Relaxed structures from a DFT study of these cases:
- an O vacancy with added N near the interface of amorphous Al2O3 on amorphous InGaZn4O7
- an O vacancy near the interface of amorphous Al2O3 on amorphous InGaZn4O7

They can include metastable forms and reference structures, such as a clean host or a free molecule. Learned potentials proposed many of the starting structures, and made any amorphous part.

A periodic cell (Al52Ga11In11NO154Zn44, charge +1), relaxed in r2SCAN:
273
Lattice="11 0 0 0 11 0 0 0 25.5228" pbc="T T T"
O 2.184 0.319 0.025
Zn 3.573 4.391 0.047
Al 3.624 1.354 0.053
Zn 0.558 1.333 0.19
O 5.521 3.893 0.173
O 8.567 7.761 0.18
Zn 2.279 6.943 0.34
Al 10.685 4.586 0.354
Zn 10.527 7.908 0.432
Zn 5.095 8.641 0.381
Ga 6.651 0.507 0.511
O 7.008 9.736 0.589
In 7.565 5.828 0.659
O 3.212 8.831 0.789
Zn 8.626 2.314 1.416
O 3.001 5.601 1.449
O 6.018 7.207 1.443
O 3.966 1.877 1.712
O 10.432 1.563 1.835
O 6.882 1.37 2.123
O 7.769 3.991 2.064
O 0.872 7.609 2.104
In 7.756 8.463 2.127
O 10.856 4.479 2.15
In 5.714 3.201 2.271
Zn 4.471 6.518 2.386
Zn 1.361 5.713 2.58
O 8.7 6.614 2.581
Zn 2.372 8.883 2.615
Zn 10.716 10.902 2.78
Ga 3.063 0.955 3.047
O 9.552 9.367 2.977
O 1.683 10.674 3.054
Zn 0.339 2.781 3.17
O 4.881 4.876 3.335
Zn 10.491 7.677 3.528
In 8.956 4.822 3.634
O 3.809 7.909 3.633
O 6.97 9.598 3.674
Zn 6.33 0.621 3.847
O 2.166 2.421 3.82
O 4.409 10.984 3.838
O 5.501 2.499 4.39
Zn 5.272 8.965 4.434
O 1.961 5.473 4.455
Ga 8.677 10.021 4.62
O 10.208 3.37 4.719
In 3.43 3.849 4.662
O 10.313 0.175 4.798
Zn 5.75 5.763 4.839
O 0.957 8.394 4.866
O 9.965 6.324 5.045
Zn 2.632 7.305 5.092
Zn 1.093 10.351 5.112
O 7.574 5.019 5.272
O 7.698 0.451 5.37
O 6.374 7.395 5.579
Zn 4.312 0.545 5.704
In 0.388 4.831 5.753
O 8.938 8.664 5.848
Zn 9.451 1.581 5.916
Ga 8.156 6.865 5.906
O 4.658 4.657 6.095
O 2.461 0.215 6.207
In 6.467 3.246 6.16
O 5.078 9.768 6.211
In 10.791 7.979 6.602
O 1.84 3.564 6.652
O 3.309 7.73 6.857
Zn 6.665 10.804 6.908
Zn 1.521 1.639 7.002
O 5.416 1.458 7.057
O 8.212 2.48 7.144
Zn 5.392 8.17 7.244
O 0.597 6.176 7.423
Zn 2.842 9.594 7.428
O 10.712 1.475 7.596
O 0.829 9.441 7.588
O 8.739 6.859 7.731
Zn 4.685 5.108 7.975
O 6.27 4.055 8.199
Zn 2.352 6.8 8.232
O 6.749 9.573 8.414
Ga 1.99 3.812 8.512
O 5.614 6.752 8.512
Zn 4.252 1.186 8.592
Zn 9.726 2.867 8.556
Zn 0.065 10.844 8.649
Zn 7.002 2.352 8.767
Zn 7.337 5.629 8.813
O 2.567 2.088 8.888
Zn 10.26 5.723 8.924
O 3.91 10.269 8.979
O 3.118 5.115 9.106
In 8.397 8.495 9.13
O 8.803 4.471 9.346
O 0.402 4.004 9.391
O 9.498 10.168 9.678
O 5.708 1.419 9.933
O 2.39 7.699 9.885
Zn 5.686 10.189 10.049
O 8.543 2.054 10.073
O 10.42 7.171 10.211
O 1.167 10.969 10.283
O 7.55 7.081 10.388
Zn 5.537 7.189 10.375
In 2.818 9.582 10.713
Ga 8.518 0.378 10.803
In 2.161 1.689 10.993
Ga 1.052 7.258 11.044
Ga 8.418 3.7 11.108
Zn 3.446 5.145 11.208
O 4.792 8.736 11.274
O 7.133 10.334 11.317
Ga 5.406 2.504 11.382
O 6.59 3.945 11.365
Zn 0.397 4.388 11.356
Zn 10.755 9.997 11.415
O 3.695 3.209 11.472
Zn 8.977 6.953 11.721
O 3.542 0.279 11.781
O 9.604 4.962 11.83
N 4.949 6.146 11.893
O 1.662 5.765 12.032
O 1.167 8.811 12.029
O 0.699 2.649 12.127
O 9.706 0.413 12.193
O 9.386 8.662 12.619
Zn 6.487 5.37 12.78
O 8.448 2.674 12.867
Zn 4.748 7.753 13.044
Zn 7.73 9.585 13.016
O 5.639 1.645 13.11
Ga 10.166 1.98 13.113
Al 4.141 0.531 13.4
O 8.02 6.25 13.614
Zn 10.99 8.593 13.688
Zn 9.679 5.284 13.788
O 2.989 7.537 13.868
Al 1.976 6.073 14.015
Ga 7.107 2.455 14.103
Zn 1.547 2.705 14.138
Zn 4.301 3.276 14.058
O 6.341 8.323 14.108
O 3.172 1.675 14.209
O 2.713 4.436 14.206
O 0.196 6.684 14.206
O 6.175 4.105 14.315
O 4.227 9.985 14.323
O 0.203 1.233 14.377
O 10.533 3.724 14.381
O 7.199 10.645 14.586
O 1.229 9.624 14.817
Al 2.849 8.926 14.938
Al 7.584 7.324 14.983
Al 5.783 9.771 15.261
Al 0.361 0.001 15.538
O 7.791 1.903 15.741
O 9.074 7.824 15.832
O 9.706 10.425 15.938
Al 8.123 0.194 15.959
O 4.332 5.704 15.997
O 1.785 6.005 15.957
Al 0.152 6.729 16.041
O 4.58 3.246 16.129
Al 10.749 3.777 16.108
Al 2.939 4.454 16.131
Al 5.888 4.79 16.051
O 1.487 3.253 16.243
O 6.813 6.386 16.229
O 5.32 0.165 16.547
O 10.087 5.418 16.573
O 3.186 8.42 16.581
O 6.396 8.915 16.697
O 0.907 0.534 17.04
O 7.386 4.159 16.971
Al 9.734 8.979 16.971
Al 4.83 1.793 17.099
O 0.334 8.203 17.065
O 9.841 2.86 17.237
Al 3.521 6.498 17.415
Al 1.61 1.998 17.522
Al 7.951 2.53 17.522
Al 8.539 5.37 17.539
O 7.736 0.05 17.712
Al 6.424 7.47 17.8
Al 1.925 8.661 17.83
O 3.28 1.542 17.932
O 3.056 4.736 17.917
Al 6.084 10.263 17.979
O 6.154 2.345 18.195
O 5.032 6.553 18.433
O 7.786 6.612 18.565
O 2.427 7.205 18.626
O 9.469 9.443 18.666
O 2.218 10.048 18.836
O 1.086 2.945 18.914
O 8.773 1.919 19.105
Al 10.191 3.08 19.104
O 9.172 4.585 19.089
O 5.972 8.83 19.072
Al 8.939 0.157 19.243
O 5.09 0.146 19.324
Al 3.328 0.355 19.251
Al 2.502 4.187 19.474
Al 5.739 3.104 19.717
O 3.936 3.114 20.098
O 6.457 4.697 20.054
O 1.136 5.298 20.07
Al 5.194 5.936 20.084
O 0.727 8.417 20.14
Al 9.998 8.512 20.062
Al 8.187 5.629 20.154
O 10.674 0.263 20.261
Al 2.023 6.966 20.336
Al 1.182 10.151 20.421
O 9.338 6.999 20.47
O 3.57 5.588 20.639
Al 5.036 8.653 20.572
O 7.751 10.811 20.556
O 2.446 0.434 20.791
Al 6.102 0.354 20.864
O 10.533 3.038 20.945
O 3.305 8.348 20.981
O 5.901 2.078 21.147
O 5.855 7.168 21.191
Al 0.571 4.369 21.429
O 9.521 9.194 21.647
Al 10.743 1.437 21.672
O 5.295 9.994 21.665
Al 4.251 2.641 21.846
O 8.372 5.552 22.03
O 2.188 3.766 22.056
O 1.829 6.646 22.145
Al 9.028 7.303 22.194
Al 8.403 10.49 22.229
O 0.954 10.071 22.36
O 9.233 1.134 22.524
Al 3.286 5.344 22.512
Al 2.351 0.325 22.583
O 3.96 1.157 22.777
O 4.714 4.091 22.818
Al 2.969 8.081 22.753
O 1.064 1.617 22.948
O 6.836 0.33 23.002
O 10.791 4.818 22.974
O 7.633 7.942 23.013
Al 5.973 7.228 23.086
O 4.208 6.841 23.166
Al 8.958 4.585 23.345
O 10.433 7.5 23.288
O 7.554 3.385 23.405
Al 10.616 9.319 23.377
Al 5.07 10.576 23.392
O 3.256 9.857 23.501
Al 7.901 1.666 23.554
Al 0.814 6.362 23.663
Al 1.644 3.269 23.782
O 8.965 9.956 23.9
Al 6.04 4.223 24.001
O 2.285 5.101 24.102
O 5.758 8.877 24.101
O 6.53 5.888 24.217
O 1.934 7.875 24.232
Al 7.704 8.896 24.559
O 3.019 2.739 24.77
Al 2.124 9.575 25.024
O 5.052 0.42 25.094
O 0.395 3.165 25.117
O 9.077 4.742 25.132
O 0.298 9.553 25.096
O 8.026 1.48 25.282
O 0.351 6.152 25.44

A periodic cell (Al52Ga11In11NO154Zn44, charge +4, net moment 1 μB), relaxed in r2SCAN:
273
Lattice="11 0 0 0 11 0 0 0 25.5228" pbc="T T T"
O 2.213 0.261 0.015
Al 3.642 1.305 0.018
O 5.491 3.754 0.128
Zn 3.561 4.274 0.051
Zn 0.583 1.27 0.172
Zn 2.427 6.82 0.186
O 8.616 7.745 0.234
Al 10.712 4.522 0.329
Zn 10.579 7.854 0.444
Zn 5.128 8.645 0.417
Ga 6.678 0.47 0.504
O 7.039 9.702 0.611
In 7.621 5.834 0.686
O 3.223 8.747 0.759
Zn 8.653 2.301 1.361
O 3.006 5.543 1.419
O 6.042 7.212 1.469
O 3.936 1.871 1.682
O 10.451 1.539 1.814
O 7.789 3.965 2.032
O 6.909 1.341 2.109
O 10.856 4.423 2.129
O 0.809 7.602 2.137
In 5.752 3.155 2.193
In 7.748 8.456 2.19
Zn 4.455 6.53 2.334
Zn 1.321 5.715 2.478
Zn 2.328 8.844 2.531
O 8.668 6.582 2.616
Zn 10.648 10.883 2.753
Ga 3.057 0.935 3.001
O 1.671 10.657 2.989
O 9.523 9.353 3.073
Zn 0.349 2.751 3.163
O 4.925 4.853 3.187
Zn 10.459 7.659 3.549
In 8.966 4.771 3.615
O 3.785 7.918 3.591
O 6.965 9.653 3.72
O 4.403 10.998 3.846
Zn 6.37 0.667 3.869
O 2.17 2.358 3.887
O 5.516 2.514 4.339
Zn 5.179 9.108 4.301
O 1.931 5.443 4.373
In 3.479 3.879 4.488
Zn 5.906 5.688 4.623
O 10.236 3.364 4.719
Ga 8.675 10.044 4.709
O 10.327 0.209 4.807
O 0.967 8.432 4.887
Zn 1.138 10.382 4.949
O 9.935 6.351 5.036
Zn 2.588 7.247 4.994
O 7.612 4.923 5.286
O 6.519 7.354 5.333
O 7.689 0.48 5.456
Zn 4.262 0.557 5.702
In 0.377 4.882 5.719
Zn 9.432 1.63 5.909
O 4.655 4.768 5.912
Ga 8.236 6.849 5.906
O 8.997 8.73 6.004
In 6.455 3.223 6.132
O 2.42 0.127 6.222
O 4.981 9.691 6.258
In 10.906 8.119 6.643
Zn 1.466 1.675 6.657
O 1.748 3.565 6.667
Zn 5.238 7.809 6.716
O 3.232 7.587 6.79
O 5.359 1.449 6.99
Zn 6.578 10.79 6.956
O 8.296 2.636 7.186
O 0.496 6.225 7.411
Zn 3.096 9.553 7.357
O 10.8 1.414 7.576
Zn 4.494 5.268 7.75
O 8.644 6.85 7.76
O 1.083 9.237 7.981
O 5.803 3.884 8.159
O 5.548 6.8 8.346
Zn 2.182 6.936 8.272
Zn 4.506 2.328 8.483
Ga 1.814 3.775 8.508
Zn 9.821 2.785 8.562
O 6.958 9.818 8.551
Zn 0.277 10.885 8.662
Zn 10.04 5.734 8.809
Zn 7.236 2.816 8.855
O 2.949 5.15 8.93
Zn 7.127 5.904 8.978
In 8.622 8.624 9.014
O 2.679 2.246 9.078
O 4.201 9.67 9.194
O 0.187 4.067 9.345
O 8.437 4.588 9.385
Zn 5.746 8.434 9.363
O 9.614 10.326 9.705
O 5.753 1.859 9.998
O 10.295 7.242 10.097
O 2.457 7.441 10.127
O 8.668 2.215 10.16
Zn 5.479 10.916 10.197
O 7.36 7.491 10.304
O 1.25 0.122 10.401
In 2.67 9.562 10.602
Ga 8.468 0.475 10.693
Zn 3.048 5.378 10.882
Ga 0.854 7.296 11.058
In 2.307 1.812 11.183
Ga 8.322 3.886 11.171
Zn 0.186 4.423 11.348
O 7.011 10.603 11.336
Ga 5.377 2.937 11.427
O 3.864 0.145 11.509
O 3.681 3.625 11.507
O 6.528 4.372 11.483
Zn 10.749 10.191 11.453
Zn 8.775 7.139 11.65
O 9.46 5.2 11.853
O 4.682 7.583 11.87
O 0.55 2.688 12.047
O 1.107 8.874 11.962
O 1.452 5.791 12.074
O 9.501 0.445 12.276
N 5.712 7.401 12.38
O 9.359 8.772 12.512
O 8.361 2.848 12.881
Zn 7.943 9.981 12.936
Zn 6.612 5.558 13.023
O 5.568 1.869 13.111
Ga 10.049 2.057 13.078
Al 4.212 0.586 13.178
O 2.933 1.743 13.439
Zn 10.872 8.652 13.662
Zn 9.577 5.442 13.842
O 8.013 6.552 13.82
O 2.834 7.509 13.934
Al 1.758 6.079 14.023
Ga 7.053 2.579 14.148
Zn 1.408 2.806 14.07
Zn 4.183 3.285 14.055
O 0.06 6.8 14.221
O 4.154 10.186 14.233
O 10.514 3.875 14.343
O 2.665 4.483 14.269
O 0.023 1.393 14.439
O 6.145 4.235 14.378
O 5.847 8.065 14.496
O 1.113 9.796 14.609
O 7.108 10.407 14.592
Al 2.723 9.137 14.678
Zn 4.312 7.145 15.184
Al 7.455 7.47 15.291
Al 5.602 9.714 15.318
Al 0.249 0.071 15.489
O 7.708 1.804 15.686
Al 8.02 0.084 15.935
O 1.565 5.92 15.932
O 9.642 10.383 15.889
O 4.659 3.083 16.04
O 9.107 7.742 16.036
Al 10.669 3.726 16.086
Al 10.964 6.761 16.063
O 1.415 3.159 16.235
Al 2.652 4.492 16.178
Al 5.911 4.636 16.163
O 4.225 5.586 16.243
O 3.272 8.686 16.302
O 6.671 6.305 16.359
O 5.331 0.037 16.602
O 10.035 5.347 16.61
O 6.595 8.823 16.723
O 0.908 0.456 16.989
O 7.425 4.055 17.005
O 0.431 8.252 16.993
Al 9.815 9.013 17.021
Al 4.851 1.698 17.126
O 9.813 2.759 17.226
Al 1.602 1.904 17.541
Al 7.965 2.38 17.537
Al 8.579 5.243 17.642
O 7.756 0.058 17.716
Al 2.088 8.637 17.653
O 3.29 1.455 17.922
Al 3.663 6.036 17.932
Al 6.48 7.362 17.933
O 2.972 4.448 18.006
Al 6.153 10.189 18.038
O 6.16 2.283 18.197
O 2.551 7.188 18.544
O 5.202 6.296 18.631
O 7.851 6.512 18.645
O 9.489 9.397 18.703
O 2.287 9.953 18.786
O 1.074 2.79 18.965
Al 10.203 2.977 19.142
O 9.232 4.492 19.149
O 5.901 8.713 19.053
Al 3.384 0.259 19.246
O 8.776 1.853 19.151
O 5.153 0.082 19.346
Al 8.989 0.1 19.302
Al 2.478 3.969 19.667
Al 5.82 2.985 19.76
O 1.152 5.255 20.018
O 0.753 8.343 20.108
Al 10.024 8.423 20.081
O 4.007 2.979 20.154
O 6.565 4.547 20.173
Al 8.264 5.529 20.233
O 10.707 0.214 20.252
Al 5.313 5.764 20.322
Al 2.002 6.939 20.301
Al 1.215 10.075 20.385
O 9.432 6.89 20.526
O 3.609 5.485 20.622
Al 5.037 8.542 20.606
O 7.771 10.693 20.555
O 2.487 0.331 20.767
Al 6.143 0.247 20.929
O 10.53 3.006 20.975
O 3.308 8.249 20.954
O 6.001 1.98 21.189
O 5.91 7.107 21.269
Al 0.508 4.405 21.412
O 9.539 9.117 21.65
Al 10.765 1.392 21.672
O 5.304 9.884 21.678
Al 4.383 2.528 21.887
O 2.135 3.757 21.963
O 8.36 5.518 22.083
O 1.823 6.575 22.115
Al 9.044 7.258 22.235
Al 8.434 10.412 22.242
O 0.983 9.989 22.337
O 9.244 1.07 22.497
Al 3.271 5.28 22.501
Al 2.38 0.242 22.559
Al 2.964 8.02 22.731
O 4.007 1.055 22.768
O 4.738 4.04 22.793
O 1.107 1.549 22.907
O 6.854 0.244 22.983
O 10.773 4.8 22.979
O 7.658 7.892 23.075
O 4.207 6.781 23.162
Al 5.986 7.193 23.167
O 10.443 7.458 23.323
O 7.561 3.333 23.405
Al 8.957 4.531 23.374
Al 10.654 9.269 23.393
Al 5.086 10.482 23.41
Al 7.911 1.608 23.526
O 3.272 9.782 23.489
Al 1.644 3.196 23.722
Al 0.806 6.31 23.657
O 9.007 9.913 23.909
Al 6.054 4.171 24.012
O 2.291 5.027 24.07
O 5.769 8.826 24.132
O 1.928 7.821 24.197
O 6.521 5.837 24.281
Al 7.759 8.86 24.602
O 3.03 2.663 24.689
Al 2.144 9.519 25.011
O 5.071 0.352 25.102
O 0.405 3.099 25.072
O 9.093 4.699 25.146
O 0.33 9.513 25.102
O 8.046 1.427 25.255
O 0.403 6.089 25.451

A periodic cell (Al52Ga11In11NO154Zn44, charge +4, net moment 1 μB), relaxed in r2SCAN:
273
Lattice="11 0 0 0 11 0 0 0 25.5228" pbc="T T T"
O 2.209 0.265 0.021
Al 3.635 1.312 0.032
Zn 3.563 4.281 0.048
Zn 0.579 1.276 0.181
O 5.499 3.779 0.154
Zn 2.419 6.831 0.203
O 8.611 7.746 0.221
Al 10.716 4.526 0.332
Zn 10.578 7.854 0.437
Zn 5.132 8.63 0.422
Ga 6.666 0.475 0.521
O 7.035 9.708 0.615
In 7.617 5.826 0.685
O 3.229 8.753 0.753
Zn 8.639 2.321 1.37
O 3.023 5.545 1.423
O 6.049 7.194 1.474
O 3.919 1.901 1.693
O 10.442 1.554 1.824
O 6.885 1.358 2.129
O 7.773 3.97 2.062
O 10.868 4.434 2.132
O 0.835 7.601 2.127
In 5.723 3.166 2.236
In 7.769 8.451 2.173
Zn 4.477 6.498 2.354
Zn 1.346 5.713 2.491
Zn 2.35 8.853 2.528
O 8.705 6.59 2.598
Zn 10.655 10.898 2.76
Ga 3.061 0.946 3.017
O 1.677 10.669 2.973
O 9.543 9.36 3.076
Zn 0.35 2.768 3.166
O 4.911 4.839 3.281
Zn 10.486 7.663 3.539
In 8.983 4.792 3.621
O 3.805 7.912 3.58
O 6.984 9.616 3.712
O 4.426 10.981 3.797
Zn 6.394 0.62 3.864
O 2.158 2.36 3.923
Zn 5.197 9.085 4.321
O 5.449 2.46 4.448
O 1.954 5.464 4.39
In 3.458 3.876 4.609
O 10.267 3.397 4.741
Zn 5.861 5.739 4.713
Ga 8.687 10.019 4.708
O 10.343 0.222 4.823
O 0.985 8.457 4.87
Zn 1.175 10.397 4.934
O 9.955 6.375 5.037
Zn 2.609 7.273 4.99
O 7.618 4.971 5.265
O 6.496 7.382 5.435
O 7.675 0.411 5.475
Zn 4.367 0.668 5.636
In 0.399 4.922 5.738
Zn 9.4 1.596 5.926
Ga 8.246 6.866 5.909
O 4.673 4.745 6.029
O 9.009 8.737 6.029
O 2.475 0.275 6.123
In 6.462 3.3 6.161
O 4.991 9.741 6.217
Zn 1.333 1.742 6.433
O 1.833 3.597 6.641
In 10.947 8.168 6.645
O 3.221 7.7 6.771
Zn 5.235 7.896 6.857
Zn 6.574 10.705 6.984
O 5.417 1.451 7.112
O 8.227 2.555 7.149
Zn 3.017 9.658 7.252
O 0.583 6.285 7.4
O 10.782 1.581 7.561
O 8.688 6.829 7.751
Zn 4.622 5.132 7.926
O 1.024 9.44 7.893
O 6.223 4.13 8.19
Zn 2.329 6.877 8.245
O 5.503 6.831 8.437
Zn 4.155 1.317 8.537
Zn 9.694 2.951 8.527
Ga 1.891 3.702 8.496
O 6.866 9.691 8.632
Zn 0.208 0.043 8.652
Zn 6.997 2.437 8.715
Zn 7.239 5.732 8.834
Zn 10.205 5.783 8.828
O 3.006 5.111 8.99
In 8.673 8.575 9.007
O 3.977 10.279 8.952
O 2.64 2.206 9.218
O 0.318 4.082 9.349
O 8.741 4.574 9.363
Zn 5.95 8.219 9.631
O 9.583 10.322 9.671
O 5.641 1.72 9.947
O 2.561 7.608 10.022
O 8.504 2.163 10.084
O 10.432 7.271 10.111
Zn 5.524 10.746 10.247
O 7.546 7.315 10.308
O 1.14 0.181 10.431
In 2.615 9.686 10.449
Ga 8.458 0.45 10.702
Zn 3.064 5.169 10.924
Ga 1.021 7.333 11.027
Ga 8.367 3.852 11.077
In 2.258 1.784 11.281
Zn 0.218 4.447 11.302
Ga 5.438 2.844 11.357
O 6.565 4.306 11.388
O 7.044 10.497 11.363
O 3.876 0.064 11.525
Zn 10.727 10.148 11.457
O 3.771 3.55 11.649
Zn 8.925 7.088 11.659
O 4.988 7.939 11.78
O 9.496 5.151 11.87
O 1.553 5.804 12.027
O 1.17 8.901 11.957
O 0.544 2.733 12.093
O 9.493 0.449 12.27
O 9.416 8.755 12.525
N 5.307 7.154 12.585
O 8.36 2.836 12.848
Zn 6.671 5.488 12.921
Zn 8.019 9.972 12.984
O 5.592 1.812 13.081
Ga 10.046 2.072 13.1
Al 4.224 0.544 13.175
O 2.922 1.68 13.437
Zn 10.955 8.604 13.642
Zn 9.592 5.395 13.846
O 8.016 6.502 13.774
Zn 4.191 3.303 13.903
O 2.854 7.497 13.946
Al 1.809 6.054 14.039
Ga 7.062 2.553 14.119
Zn 1.413 2.763 14.116
O 2.66 4.446 14.242
O 0.1 6.746 14.223
O 6.14 4.207 14.339
O 4.17 10.163 14.25
O 0.043 1.336 14.407
O 10.478 3.82 14.386
O 5.903 8.08 14.43
O 1.13 9.765 14.639
O 7.126 10.429 14.595
Al 2.741 9.121 14.689
Zn 4.365 7.159 15.166
Al 7.477 7.433 15.23
Al 5.622 9.732 15.312
Al 0.253 0.044 15.494
O 7.712 1.815 15.683
Al 8.032 0.097 15.945
O 1.625 5.869 15.945
O 9.642 10.376 15.895
O 4.543 3.113 16.002
O 9.083 7.743 16.003
Al 10.693 3.733 16.119
Al 5.913 4.654 16.118
Al 0.041 6.723 16.069
O 1.429 3.133 16.234
Al 2.753 4.399 16.155
O 4.247 5.592 16.211
O 6.66 6.321 16.32
O 3.28 8.663 16.315
O 5.323 0.072 16.584
O 10.062 5.357 16.632
O 6.521 8.835 16.709
O 0.892 0.443 17
O 7.426 4.077 16.972
O 0.429 8.231 16.987
Al 9.806 8.987 17.006
Al 4.815 1.727 17.093
O 9.812 2.768 17.238
Al 7.954 2.405 17.525
Al 1.586 1.89 17.552
Al 8.582 5.255 17.636
O 7.741 0.049 17.716
Al 2.084 8.639 17.658
O 3.276 1.457 17.922
Al 3.635 6.053 17.881
Al 6.46 7.377 17.909
O 3.002 4.443 18.001
Al 6.126 10.205 18.026
O 6.132 2.318 18.158
O 2.528 7.183 18.543
O 5.17 6.326 18.605
O 7.831 6.518 18.62
O 9.487 9.395 18.688
O 2.287 9.954 18.788
O 1.063 2.801 18.962
O 8.752 1.857 19.141
Al 10.187 2.98 19.146
O 9.211 4.497 19.148
O 5.908 8.728 19.054
Al 3.38 0.267 19.249
O 5.149 0.096 19.345
Al 8.976 0.101 19.289
Al 5.802 2.991 19.742
Al 2.48 3.98 19.655
O 1.147 5.254 20.019
O 6.543 4.559 20.149
O 0.746 8.345 20.109
Al 10.016 8.432 20.076
O 10.698 0.218 20.247
O 3.995 2.977 20.155
Al 8.24 5.539 20.225
Al 5.293 5.78 20.29
Al 1.999 6.938 20.301
Al 1.208 10.078 20.385
O 9.401 6.906 20.512
O 3.601 5.484 20.623
Al 5.039 8.55 20.601
O 7.77 10.699 20.556
O 2.478 0.337 20.766
Al 6.141 0.254 20.926
O 10.521 3.006 20.974
O 3.309 8.252 20.952
O 6.002 1.989 21.174
O 5.905 7.106 21.256
Al 0.507 4.4 21.414
O 9.54 9.124 21.65
Al 10.762 1.392 21.673
O 5.305 9.889 21.678
Al 4.387 2.531 21.886
O 2.132 3.759 21.97
O 8.359 5.516 22.077
O 1.822 6.579 22.115
Al 9.039 7.259 22.229
Al 8.432 10.418 22.241
O 0.979 9.995 22.335
O 9.243 1.074 22.506
Al 3.271 5.28 22.501
Al 2.379 0.247 22.557
Al 2.965 8.021 22.731
O 4.01 1.057 22.761
O 4.736 4.037 22.803
O 1.105 1.552 22.909
O 6.851 0.253 22.986
O 10.77 4.801 22.98
O 7.652 7.898 23.063
O 4.208 6.782 23.158
Al 5.986 7.192 23.157
O 10.441 7.459 23.316
O 7.559 3.332 23.416
Al 8.953 4.534 23.375
Al 10.649 9.271 23.388
Al 5.083 10.489 23.412
Al 7.911 1.608 23.54
O 3.27 9.788 23.488
Al 1.646 3.198 23.725
Al 0.807 6.313 23.656
O 9.001 9.916 23.908
Al 6.051 4.173 24.022
O 2.292 5.03 24.073
O 5.769 8.828 24.135
O 1.93 7.822 24.199
O 6.526 5.839 24.273
Al 7.748 8.864 24.595
O 3.036 2.665 24.689
Al 2.143 9.523 25.01
O 5.065 0.363 25.11
O 0.411 3.102 25.078
O 0.328 9.514 25.097
O 9.092 4.691 25.153
O 8.037 1.43 25.273
O 0.401 6.094 25.449
